Relaxed structures: Ag3VSe4

In Ag3VSe4, every V atom was replaced by Nb or Ta. Each began in the structure of Ag3VSe4, and the atoms and the lattice relaxed within its symmetry.

Ag3VSe4 (P-43m), relaxed in optB88-vdW (VASP):
{"group": "P-43m", "cell": {"a": 6.132}, "sites": [["Ag", "3d", 0, 0, 0.5], ["Se", "4e", 0.2279, 0.2279, 0.7721], ["V", "1a", 0, 0, 0]]}

Ag3TaSe4 (P-43m), relaxed in optB88-vdW (VASP):
{"group": "P-43m", "cell": {"a": 6.199}, "sites": [["Ag", "3d", 0, 0, 0.5], ["Se", "4e", 0.2332, 0.2332, 0.7668], ["Ta", "1a", 0, 0, 0]]}
